Relaxed structures from a DFT study of a regular Ga-O bond near the interface of amorphous Al2O3 on amorphous InGa3Zn2O8

They can include metastable forms and reference structures, such as a clean host or a free molecule. Learned potentials proposed many of the starting structures, and made any amorphous part.

A reaction's end (Al52Ga30H2In10O158Zn20), relaxed in r2SCAN:
272
Lattice="11 0 0 0 11 0 0 0 25.3497" pbc="T T T"
Ga 8.359 3.892 0.233
O 7.858 9.363 0.236
O 0.277 9.894 0.283
In 2.506 3.902 0.439
Zn 7.555 0.318 0.715
Zn 3.599 0.679 0.694
O 5.617 7.189 0.772
Ga 9.582 9.082 0.928
Ga 5.536 5.226 0.964
Ga 3.424 7.334 1.015
O 5.783 3.186 1.217
O 3.679 5.465 1.172
O 8.941 5.451 1.165
In 10.972 6.181 1.25
O 1.504 7.717 1.204
O 8.974 2.811 1.617
O 2.985 2.293 1.681
Zn 10.92 2.86 1.702
O 3.293 10.093 1.725
O 0.356 0.979 1.765
Zn 1.442 9.705 1.894
O 8.98 10.548 2.132
O 6.268 0.348 2.187
O 0.779 4.46 2.326
O 9.861 7.79 2.33
Ga 6.037 2.091 2.626
O 6.01 5.495 2.805
Zn 8.297 6.403 2.766
O 3.918 7.817 2.788
O 7.257 7.991 3.127
Ga 10.281 0.369 3.159
Zn 8.685 3.683 3.27
Ga 5.615 7.277 3.31
Ga 3.853 9.855 3.446
Ga 2.824 2.015 3.46
In 7.285 10.008 3.467
O 0.38 9.827 3.592
O 4.648 2.542 3.872
O 7.276 2.457 3.949
Zn 4.773 4.576 3.91
O 0.96 6.72 3.877
Ga 10.716 8.069 3.955
O 2.874 0.345 4.121
Ga 1.265 4.817 4.074
O 10.016 1.858 4.269
O 8.732 5.243 4.3
Zn 2.802 7.139 4.35
O 5.419 9.777 4.397
O 1.75 2.948 4.578
O 3.107 5.207 4.68
O 8.666 10.688 4.909
O 2.955 8.921 5.048
Zn 1.606 10.356 5.108
Ga 8.324 1.53 5.206
O 5.148 7.223 5.151
Ga 5.503 2.457 5.564
O 5.91 4.27 5.625
O 10.056 8.011 5.637
Zn 10.735 2.902 5.833
O 0.53 4.706 5.824
Ga 4.634 8.863 5.971
O 6.673 1.161 6.128
In 7.823 4.997 6.201
Zn 4.816 5.871 6.415
O 8.78 2.881 6.483
In 2.462 3.88 6.519
Zn 10.764 6.332 6.593
O 4.061 2.445 6.737
In 9.124 9.577 6.672
O 0.566 10.323 6.669
O 4.555 10.458 6.992
O 7.091 9.167 7.191
O 0.993 2.458 7.407
O 1.36 7.069 7.447
Ga 6.332 10.822 7.398
O 9.189 5.775 7.469
Zn 1.555 0.591 7.73
O 3.65 5.103 7.749
O 6.327 6.018 7.651
Ga 0.877 8.764 7.725
O 4.23 8.054 7.789
O 8.851 0.263 8.03
In 8.052 2.23 8.449
Ga 4.456 1.934 8.451
O 10.147 8.903 8.456
O 6.136 1.184 8.706
Zn 2.887 6.712 8.706
Ga 3.88 9.797 8.668
In 6.193 7.838 8.767
O 3.163 0.749 8.892
Ga 5.472 4.841 8.943
O 2.044 9.55 8.863
O 7.154 4.007 9.083
Ga 0.411 2.755 9.162
Zn 8.782 5.182 9.242
O 9.693 3.266 9.465
O 5.507 9.725 9.628
O 0.259 0.898 9.68
O 4.527 3.309 9.667
Ga 9.611 10.934 9.734
O 1.625 3.981 9.802
O 7.836 7.352 9.921
Ga 9.57 7.925 9.891
O 4.886 6.306 9.966
Zn 1.897 0.036 10.337
O 10.15 6.253 10.291
O 8.252 1.032 10.498
Zn 6.327 0.274 10.57
O 2.136 6.924 10.629
Ga 3.086 3.369 10.797
O 9.838 9.491 10.966
In 0.766 5.416 11.226
O 2.947 9.787 11.313
O 2.468 1.759 11.47
In 9.213 2.699 11.528
Zn 7.829 6.426 11.683
Ga 4.436 6.391 11.758
Ga 2.177 8.275 11.92
O 8.267 4.612 12.043
O 3.486 4.701 12.031
O 5.236 0.973 12.051
O 0.052 3.545 12.052
O 6.073 6.973 12.389
Zn 3.608 0.119 12.53
Ga 1.091 1.621 12.718
O 10.32 1.12 12.792
Ga 9.867 9.093 12.813
O 8.511 7.856 12.945
O 3.487 7.466 12.985
O 0.627 8.324 13.011
O 7.766 2.328 13.066
O 0.535 5.68 13.338
Ga 5.969 1.936 13.374
O 1.909 0.088 13.503
Ga 6.764 8.253 13.582
O 5.876 3.761 13.665
Al 7.773 4.197 13.68
H 8.238 1.772 13.798
Zn 3.979 4.17 13.783
O 6.69 10.05 13.837
Al 0.131 4.059 13.868
O 1.4 2.811 14.038
Al 0.639 7.096 14.346
O 9.76 9.977 14.406
O 9.472 3.834 14.535
Ga 9.889 0.816 14.63
O 7.505 5.632 14.739
H 8.441 1.346 14.807
Al 3.738 7.504 14.817
O 4.178 5.702 15.055
O 5.724 7.599 15.072
O 3.334 9.303 15.082
Al 1.995 10.496 15.146
O 5.747 1.38 15.167
O 2.078 6.829 15.276
O 10.3 7.34 15.433
Al 6.693 10.787 15.413
O 3.334 3.419 15.55
Al 5.886 5.759 15.607
Al 1.584 2.523 15.832
O 0.834 4.302 15.841
Al 8.748 6.501 15.764
Al 2.525 5.161 15.875
O 2.415 0.959 16.04
O 10.748 1.859 15.978
Al 9.774 9.126 16.047
O 8.176 8.183 16.055
O 0.624 9.776 16.068
Al 4.861 2.667 16.184
Al 9.846 3.482 16.361
O 8.243 10.828 16.361
O 5.894 4.089 16.455
O 5.724 9.808 16.505
Al 4.066 9.387 16.71
Al 6.521 8.193 16.751
O 9.009 5.096 16.872
O 8.177 2.722 16.954
O 4.105 7.674 17.027
O 6.711 6.353 17.156
Al 7.399 4.297 17.358
Al 8.091 1.08 17.587
O 2.64 5.32 17.616
O 4.415 1.939 17.684
O 2.937 10.194 17.672
O 1.674 2.588 17.791
Al 1.172 9.645 17.772
Al 2.784 1.026 17.934
O 10.233 9.13 18.139
O 10.414 3.462 18.184
Al 2.931 7 18.154
O 1.457 7.969 18.213
O 6.597 0.606 18.396
Al 1.291 4.339 18.368
O 6.887 8.512 18.471
O 0.993 0.227 18.606
O 9.474 0.853 18.642
Al 0.036 1.812 18.558
O 0.202 5.722 18.59
Al 9.55 5.034 18.945
Al 7.311 6.804 18.892
Al 10.82 7.433 18.934
O 9.063 6.836 19.017
O 7.598 4.732 19.063
Al 5.221 1.546 19.248
Al 6.455 10.038 19.393
Al 9.542 10.243 19.404
O 3.488 0.938 19.692
O 4.809 9.347 19.693
O 3.537 6.805 19.781
O 1.976 4.255 20.089
O 6.044 6.417 20.08
O 6.041 2.905 20.161
O 0.587 1.91 20.272
O 8.033 10.039 20.252
Al 1.079 0.157 20.503
Al 6.229 4.688 20.535
O 2.195 9.746 20.619
O 5.787 0.453 20.678
O 9.86 4.7 20.676
O 0.256 7.499 20.662
Al 4.995 7.816 20.651
Al 3.876 10.476 20.708
Al 3.024 5.508 20.838
O 10.538 10.319 20.814
Al 1.405 3.041 21.271
O 4.45 4.614 21.413
Al 6.648 1.812 21.511
Al 0.114 5.836 21.531
Al 1.806 8.151 21.539
O 6.335 8.534 21.66
O 1.867 6.256 21.934
O 3.674 8.171 21.901
Al 7.68 9.546 21.922
O 8.331 2.336 21.992
O 7.267 4.877 22.04
Al 8.954 4.207 22.154
O 1.095 0.408 22.304
O 2.776 2.452 22.281
O 0.488 3.983 22.406
O 3.994 10.918 22.52
Al 10.713 10.175 22.622
Al 4.214 3.405 22.688
O 9.18 9.053 22.746
O 9.853 6.036 22.768
O 7.188 0.084 22.883
O 5.704 2.467 22.87
O 0.899 8.82 23.049
Al 2.568 0.826 23.072
Al 8.521 1.346 23.479
Al 6.651 5.763 23.457
O 5.073 6.376 23.489
Al 4.288 7.902 23.501
Al 9.318 7.467 23.565
Al 5.457 10.796 23.556
O 10.024 0.474 23.901
O 9.318 3.774 23.953
Al 0.083 3.974 24.083
O 7.652 7.101 24.068
O 5.45 9.136 24.176
O 4.1 3.495 24.448
O 2.153 0.56 24.726
O 2.956 8.012 24.654
Al 5.758 2.601 24.784
O 6.692 4.572 24.839
Al 1.128 8.381 24.792
O 5.174 0.868 24.923
O 7.583 1.917 24.882
O 0.967 5.175 25.004
O 10.338 7.695 25.002
O 0.553 2.603 25.097
Al 6.646 8.186 25.09
Al 0.441 0.755 25.245

A reaction's end (Al52Ga30H2In10O158Zn20), relaxed in r2SCAN:
272
Lattice="11 0 0 0 11 0 0 0 25.3497" pbc="T T T"
Ga 8.345 3.901 0.238
O 7.855 9.361 0.228
O 0.267 9.892 0.292
In 2.492 3.899 0.448
Zn 7.549 0.311 0.71
Zn 3.579 0.673 0.688
O 5.59 7.191 0.726
Ga 9.575 9.078 0.934
Ga 5.526 5.229 0.96
Ga 3.426 7.339 1.006
O 5.778 3.189 1.213
O 3.67 5.466 1.162
O 8.938 5.463 1.153
O 1.504 7.717 1.197
In 10.973 6.181 1.251
O 8.963 2.823 1.62
O 2.978 2.285 1.679
Zn 10.909 2.852 1.719
O 3.287 10.084 1.718
O 0.345 0.971 1.778
Zn 1.434 9.702 1.903
O 8.98 10.547 2.127
O 6.268 0.346 2.185
O 0.782 4.453 2.322
O 9.867 7.789 2.338
Ga 6.045 2.091 2.619
O 6.014 5.507 2.789
Zn 8.298 6.403 2.764
O 3.928 7.814 2.781
O 7.258 7.998 3.087
Ga 10.274 0.357 3.181
Zn 8.686 3.69 3.279
Ga 5.624 7.285 3.318
Ga 3.861 9.848 3.436
Ga 2.835 2.011 3.462
In 7.295 10.011 3.466
O 0.385 9.822 3.606
O 4.658 2.543 3.862
O 7.285 2.453 3.942
Zn 4.794 4.576 3.91
O 0.97 6.716 3.861
Ga 10.725 8.059 3.966
O 2.889 0.338 4.118
Ga 1.278 4.813 4.068
O 10.026 1.872 4.27
O 8.736 5.253 4.303
Zn 2.811 7.131 4.338
O 5.43 9.754 4.381
O 1.761 2.946 4.577
O 3.12 5.205 4.662
O 8.709 10.687 4.886
O 2.972 8.909 5.044
Zn 1.628 10.344 5.115
Ga 8.338 1.531 5.205
O 5.175 7.213 5.151
Ga 5.526 2.449 5.55
O 5.936 4.262 5.617
O 10.086 8.005 5.659
Zn 10.737 2.918 5.844
O 0.546 4.715 5.818
Ga 4.652 8.851 5.964
O 6.683 1.127 6.083
In 7.85 4.996 6.219
Zn 4.845 5.856 6.413
O 8.783 2.883 6.484
In 2.477 3.876 6.512
Zn 10.792 6.327 6.633
O 4.079 2.437 6.716
In 9.169 9.589 6.671
O 0.612 10.313 6.691
O 4.592 10.448 6.98
O 7.143 9.162 7.192
O 1 2.476 7.409
Ga 6.371 10.814 7.386
O 9.225 5.745 7.498
O 1.376 7.073 7.495
O 6.364 6.009 7.639
Zn 1.564 0.617 7.735
O 3.665 5.099 7.729
O 4.276 8.047 7.774
Ga 0.907 8.773 7.772
O 8.895 0.282 7.995
Ga 4.488 1.925 8.426
In 8.097 2.235 8.472
O 10.172 8.96 8.507
O 6.175 1.19 8.675
Zn 2.948 6.717 8.691
Ga 3.923 9.788 8.656
In 6.244 7.828 8.765
O 3.195 0.735 8.863
Ga 5.529 4.834 8.948
O 2.102 9.502 8.917
O 7.201 4.011 9.108
Ga 0.432 2.75 9.18
Zn 8.839 5.19 9.3
O 9.722 3.256 9.504
O 0.319 0.872 9.637
O 4.565 3.305 9.637
O 5.556 9.724 9.609
Ga 9.665 10.903 9.699
O 1.669 3.967 9.795
O 4.922 6.3 9.934
O 7.892 7.308 9.924
Ga 9.614 7.928 9.934
O 10.298 6.284 10.231
Zn 1.967 0.035 10.336
Zn 6.375 0.287 10.55
O 8.301 0.997 10.471
O 2.321 6.913 10.716
Ga 3.141 3.356 10.78
O 9.857 9.493 10.998
In 0.846 5.393 11.215
O 3.014 9.803 11.34
O 2.535 1.748 11.449
In 9.207 2.664 11.576
Ga 4.297 6.444 11.691
Zn 7.741 6.463 11.723
O 5.293 1.063 11.978
O 0.067 3.523 12.047
O 3.465 4.698 12.017
Ga 2.191 8.334 11.97
O 8.368 4.72 12.052
O 5.968 7.029 12.34
Zn 3.758 0.105 12.547
O 10.457 1.001 12.7
Ga 1.202 1.58 12.707
Ga 9.838 9.151 12.856
O 8.413 7.979 12.957
O 0.603 8.333 13.013
O 7.83 2.41 13.088
O 3.452 7.493 13.06
Ga 6.077 2.044 13.28
O 0.667 5.647 13.315
O 2.048 0.076 13.529
Ga 6.637 8.298 13.526
O 5.895 3.853 13.658
Al 7.834 4.186 13.655
Al 0.158 4.051 13.839
Zn 4.016 4.226 13.77
O 6.364 10.073 13.779
O 1.365 2.757 14.06
Al 0.701 7.066 14.302
Ga 10.017 0.906 14.509
O 9.778 10.02 14.499
O 9.532 3.889 14.554
H 8.611 1.488 14.651
O 7.537 5.636 14.739
Al 3.741 7.51 14.877
O 5.503 1.456 15.043
O 4.187 5.726 15.073
O 5.77 7.617 15.106
O 3.402 9.299 15.17
Al 2.084 10.493 15.174
O 2.075 6.84 15.328
Al 6.242 10.845 15.315
O 10.332 7.271 15.361
H 8.281 0.715 15.46
O 3.294 3.462 15.542
Al 5.909 5.772 15.579
Al 8.748 6.507 15.768
Al 1.582 2.532 15.851
O 0.834 4.305 15.857
Al 2.518 5.163 15.894
O 10.777 1.863 16.028
Al 9.991 8.978 16.003
O 2.422 0.968 16.071
O 8.293 8.242 16.115
O 0.728 9.686 16.062
O 7.796 0.158 16.176
Al 4.805 2.727 16.176
Al 9.88 3.525 16.356
O 5.876 4.124 16.465
O 5.682 9.791 16.577
Al 6.62 8.237 16.746
Al 4.054 9.31 16.845
O 9.037 5.13 16.897
O 8.162 2.789 16.967
O 6.777 6.377 17.139
O 4.078 7.603 17.068
Al 7.394 4.366 17.345
Al 7.952 1.188 17.63
O 2.629 5.283 17.642
O 4.418 1.959 17.685
O 2.928 10.204 17.717
O 1.675 2.586 17.808
Al 1.194 9.629 17.801
Al 2.781 1.042 17.939
O 10.255 9.116 18.107
O 10.409 3.466 18.189
Al 2.904 6.947 18.189
O 1.46 7.955 18.255
Al 1.271 4.321 18.389
O 6.549 0.594 18.463
O 9.425 0.809 18.509
Al 0.008 1.795 18.491
O 6.903 8.526 18.49
O 0.954 0.218 18.591
O 0.199 5.722 18.605
Al 7.314 6.813 18.914
Al 9.543 5.04 18.95
Al 10.82 7.425 18.966
O 7.586 4.751 19.067
O 9.064 6.849 19.056
Al 5.184 1.549 19.274
Al 9.532 10.242 19.363
Al 6.426 10.015 19.469
O 3.458 0.948 19.7
O 4.754 9.339 19.652
O 3.516 6.781 19.813
O 1.946 4.247 20.113
O 6.026 6.417 20.079
O 0.536 1.908 20.235
O 6.044 2.888 20.172
O 8.041 10.096 20.253
Al 1.051 0.166 20.483
Al 6.218 4.681 20.535
Al 4.963 7.812 20.631
O 2.164 9.752 20.613
O 5.731 0.435 20.715
O 9.852 4.699 20.68
O 0.251 7.492 20.689
Al 3.849 10.47 20.712
O 10.518 10.315 20.787
Al 3.006 5.485 20.869
Al 1.361 3.015 21.267
O 4.44 4.587 21.41
Al 6.639 1.788 21.527
Al 0.11 5.822 21.549
Al 1.794 8.155 21.548
O 6.331 8.605 21.55
O 3.662 8.202 21.892
Al 7.688 9.574 21.914
O 8.323 2.336 21.988
O 7.259 4.873 22.036
O 1.861 6.252 21.963
Al 8.945 4.2 22.153
O 1.062 0.431 22.283
O 2.748 2.447 22.278
O 0.461 3.966 22.412
O 3.955 10.914 22.528
Al 10.698 10.184 22.607
Al 4.195 3.384 22.689
O 9.173 9.055 22.738
O 9.844 6.026 22.781
O 7.18 0.104 22.873
O 5.687 2.45 22.876
Al 2.534 0.824 23.069
O 0.891 8.84 23.051
Al 6.639 5.763 23.447
O 5.069 6.393 23.42
Al 8.523 1.372 23.489
Al 4.273 7.911 23.491
Al 5.437 10.81 23.54
Al 9.312 7.468 23.563
O 10.013 0.475 23.902
O 9.3 3.751 23.954
O 7.637 7.112 24.042
Al 0.066 3.962 24.092
O 5.459 9.139 24.131
O 4.085 3.489 24.448
O 2.949 8.021 24.646
O 2.127 0.552 24.722
Al 5.741 2.593 24.789
O 6.679 4.585 24.834
Al 1.12 8.391 24.793
O 5.159 0.86 24.925
O 7.567 1.917 24.887
O 0.955 5.167 25.002
O 10.331 7.698 25
O 0.536 2.596 25.109
Al 6.639 8.194 25.073
Al 0.423 0.75 25.259

A reaction's end (Al52Ga30H2In10O158Zn20), relaxed in r2SCAN:
272
Lattice="11 0 0 0 11 0 0 0 25.3497" pbc="T T T"
Ga 8.367 3.897 0.23
O 7.873 9.378 0.239
O 0.293 9.919 0.293
In 2.514 3.909 0.433
Zn 7.582 0.334 0.712
Zn 3.622 0.684 0.696
O 5.628 7.195 0.762
Ga 9.596 9.095 0.931
Ga 5.545 5.23 0.956
Ga 3.442 7.344 1.004
O 5.798 3.191 1.208
O 3.688 5.473 1.162
O 8.96 5.456 1.154
O 1.521 7.736 1.204
In 10.989 6.196 1.252
O 8.977 2.813 1.615
O 3.002 2.301 1.676
Zn 10.92 2.878 1.705
O 3.306 10.102 1.725
O 0.376 1.001 1.778
Zn 1.455 9.714 1.907
O 8.995 10.56 2.137
O 6.275 0.341 2.167
O 0.793 4.467 2.321
O 9.87 7.796 2.328
Ga 6.037 2.083 2.613
O 6.016 5.492 2.796
Zn 8.312 6.395 2.765
O 3.933 7.821 2.778
O 7.269 7.988 3.115
Ga 10.298 0.379 3.164
Zn 8.68 3.663 3.28
Ga 5.628 7.273 3.301
Ga 3.862 9.856 3.446
Ga 2.82 2.008 3.451
In 7.294 10.006 3.457
O 0.386 9.832 3.6
O 7.275 2.429 3.942
O 4.648 2.526 3.859
Zn 4.776 4.56 3.892
O 0.966 6.719 3.863
Ga 10.724 8.069 3.953
O 2.871 0.34 4.12
Ga 1.273 4.814 4.07
O 10.008 1.857 4.281
O 8.722 5.229 4.303
Zn 2.811 7.133 4.326
O 5.43 9.777 4.395
O 1.752 2.944 4.57
O 3.114 5.202 4.669
O 8.664 10.672 4.922
O 2.964 8.912 5.036
O 5.159 7.215 5.137
Zn 1.617 10.344 5.123
Ga 8.314 1.511 5.212
Ga 5.491 2.432 5.555
O 5.904 4.242 5.609
O 10.046 7.988 5.624
Zn 10.7 2.918 5.85
O 0.527 4.701 5.814
Ga 4.642 8.848 5.962
O 6.661 1.14 6.129
In 7.808 4.987 6.207
Zn 4.806 5.845 6.379
O 8.758 2.861 6.491
In 2.444 3.852 6.514
Zn 10.756 6.324 6.594
O 4.04 2.414 6.717
In 9.112 9.547 6.673
O 0.578 10.29 6.686
O 4.543 10.439 6.99
O 7.079 9.139 7.189
O 0.95 2.46 7.421
O 1.367 7.038 7.449
Ga 6.322 10.796 7.398
O 9.197 5.731 7.478
O 6.316 5.996 7.617
Zn 1.503 0.598 7.734
O 3.655 5.069 7.725
Ga 0.878 8.732 7.746
O 4.226 8.035 7.765
O 8.819 0.234 8.059
Ga 4.428 1.899 8.43
O 10.127 8.81 8.411
In 8.02 2.216 8.458
O 6.11 1.158 8.7
Zn 2.915 6.695 8.673
Ga 3.861 9.765 8.661
In 6.181 7.796 8.758
O 3.127 0.717 8.868
Ga 5.439 4.807 8.912
O 2.036 9.476 8.924
O 7.121 3.991 9.063
Ga 0.363 2.734 9.191
Zn 8.776 5.14 9.251
O 9.644 3.223 9.502
O 4.493 3.269 9.648
O 5.498 9.69 9.611
O 0.239 0.865 9.673
O 1.626 3.928 9.799
Ga 9.564 10.956 9.763
O 4.875 6.278 9.923
O 7.811 7.242 9.92
Ga 9.525 7.871 9.854
Zn 1.9 0.032 10.339
O 10.165 6.233 10.296
O 8.19 1.023 10.541
Zn 6.274 0.246 10.561
O 2.264 6.892 10.657
Ga 3.08 3.303 10.815
O 9.768 9.464 10.903
In 0.803 5.384 11.165
O 3.01 9.823 11.313
O 2.422 1.716 11.505
In 9.134 2.644 11.622
Zn 7.715 6.323 11.698
Ga 4.299 6.391 11.694
Ga 2.195 8.326 11.883
O 5.273 1.044 12.029
O 10.968 3.569 12.026
O 3.491 4.654 12.017
O 8.156 4.496 12.086
O 5.966 6.953 12.345
Zn 3.647 0.168 12.551
Ga 9.796 9.086 12.729
O 10.25 1.096 12.753
Ga 1.04 1.507 12.776
O 8.416 7.859 12.89
O 0.589 8.317 12.904
O 3.429 7.482 13.009
O 0.764 5.617 13.262
Ga 6.132 1.904 13.368
O 1.919 0.015 13.51
Ga 6.656 8.258 13.489
O 7.987 2.155 13.554
O 5.945 3.709 13.632
O 6.489 10.053 13.746
Al 0.141 4.066 13.799
Al 7.791 4.114 13.776
Zn 4.064 4.16 13.757
O 1.34 2.772 14.016
Al 0.755 7.058 14.193
O 9.662 10.06 14.282
Ga 9.387 1.008 14.498
O 9.512 4.078 14.543
O 7.45 5.608 14.751
Al 3.726 7.518 14.837
O 4.171 5.714 15.016
O 5.431 1.392 15.066
O 10.315 7.262 15.142
O 5.747 7.622 15.069
O 3.362 9.317 15.112
Al 1.973 10.456 15.169
O 2.068 6.842 15.296
Al 6.394 10.881 15.271
O 3.268 3.444 15.506
Al 5.85 5.799 15.615
Al 8.787 6.456 15.624
Al 9.941 8.968 15.665
O 7.973 0.506 15.818
O 10.507 1.926 15.825
Al 1.473 2.518 15.8
O 0.798 4.303 15.838
Al 2.501 5.149 15.853
O 8.285 8.168 15.99
O 2.263 0.947 16.053
O 0.634 9.607 16.058
Al 4.775 2.722 16.163
Al 9.853 3.611 16.352
O 5.83 4.137 16.473
O 5.749 9.818 16.497
H 9.09 10.321 16.557
Al 6.627 8.224 16.694
Al 4.08 9.367 16.754
O 8.15 2.923 16.94
O 9.041 5.225 16.891
O 4.103 7.649 17.01
H 9.547 10.009 17.08
O 6.711 6.387 17.168
Al 7.365 4.468 17.345
Al 8.025 1.268 17.456
O 2.637 5.3 17.599
O 4.359 1.946 17.655
O 2.913 10.195 17.661
O 1.604 2.599 17.761
Al 1.145 9.607 17.841
Al 2.72 1.028 17.923
O 10.386 3.501 18.189
Al 2.949 6.968 18.152
O 1.497 7.932 18.244
O 6.612 0.644 18.312
Al 1.284 4.353 18.381
O 6.962 8.584 18.417
O 9.415 0.857 18.509
O 10.404 9.151 18.476
O 0.98 0.265 18.601
Al 10.994 1.844 18.561
O 0.217 5.741 18.656
Al 7.349 6.877 18.91
Al 9.551 5.076 18.982
Al 10.854 7.458 19.046
O 7.604 4.796 19.073
O 9.086 6.875 19.102
Al 5.202 1.582 19.209
Al 6.472 10.097 19.364
Al 9.542 10.327 19.477
O 3.471 0.949 19.679
O 4.83 9.369 19.662
O 3.572 6.804 19.779
O 6.041 2.941 20.122
O 2.009 4.256 20.088
O 6.073 6.479 20.081
O 0.567 1.951 20.268
O 8.019 10.086 20.266
Al 1.077 0.202 20.517
Al 6.247 4.733 20.514
O 5.802 0.494 20.615
Al 5.005 7.847 20.65
O 2.168 9.762 20.607
O 9.874 4.706 20.708
Al 3.861 10.481 20.684
Al 3.048 5.518 20.839
O 0.273 7.498 20.764
O 10.492 10.479 20.898
Al 1.428 3.052 21.273
O 4.485 4.641 21.402
Al 6.649 1.845 21.474
Al 0.15 5.821 21.588
Al 1.814 8.17 21.573
O 6.329 8.575 21.672
O 3.682 8.221 21.892
Al 7.691 9.568 21.932
O 8.332 2.355 21.969
O 7.274 4.902 22.034
O 1.917 6.259 21.961
Al 8.945 4.212 22.156
O 1.139 0.456 22.314
O 2.812 2.477 22.27
O 0.538 4.008 22.419
O 4.022 10.938 22.492
Al 4.24 3.438 22.679
Al 10.729 10.23 22.661
O 9.879 6.025 22.819
O 9.194 9.07 22.753
O 7.197 0.106 22.875
O 5.721 2.488 22.851
Al 2.613 0.857 23.077
O 0.922 8.872 23.07
Al 8.532 1.382 23.469
Al 6.659 5.786 23.453
O 5.082 6.402 23.47
Al 4.302 7.929 23.492
Al 5.475 10.809 23.542
Al 9.334 7.482 23.57
O 10.037 0.51 23.915
O 9.328 3.742 23.942
Al 0.09 3.993 24.086
O 7.662 7.122 24.065
O 5.46 9.156 24.183
O 4.12 3.518 24.44
O 2.97 8.028 24.648
O 2.176 0.583 24.727
Al 5.768 2.612 24.772
O 6.705 4.588 24.83
Al 1.145 8.408 24.803
O 5.172 0.887 24.9
O 7.587 1.93 24.876
O 0.976 5.193 25.006
O 10.355 7.721 25.006
O 0.573 2.626 25.105
Al 6.658 8.203 25.092
Al 0.468 0.78 25.257
